Relaxed crystal structures

NaAuSe (Fddd), relaxed in r2SCAN+rVV10:
{"group": "Fddd", "origin": 2, "cell": {"a": 9.439, "b": 10.597, "c": 11.995}, "sites": [["Na", "16g", 0.125, 0.125, 0.4651], ["Au", "16c", 0, 0, 0], ["Se", "16e", 0.3963, 0.125, 0.125]]}

NaAgS (Fddd), relaxed in r2SCAN+rVV10:
{"group": "Fddd", "origin": 2, "cell": {"a": 9.288, "b": 9.415, "c": 12.442}, "sites": [["Na", "16g", 0.125, 0.125, 0.4853], ["Ag", "16c", 0, 0, 0], ["S", "16e", 0.3952, 0.125, 0.125]]}

KAgS (Fddd), relaxed in r2SCAN+rVV10:
{"group": "Fddd", "origin": 2, "cell": {"a": 9.615, "b": 11.001, "c": 12.713}, "sites": [["K", "16g", 0.125, 0.125, 0.4803], ["Ag", "16c", 0, 0, 0], ["S", "16e", 0.366, 0.125, 0.125]]}

NaAgSe (Fddd), no spin, relaxed in r2SCAN+rVV10:
{"group": "Fddd", "origin": 2, "cell": {"a": 9.627, "b": 9.798, "c": 13.016}, "sites": [["Na", "16g", 0.125, 0.125, 0.4831], ["Ag", "16c", 0, 0, 0], ["Se", "16e", 0.3969, 0.125, 0.125]]}
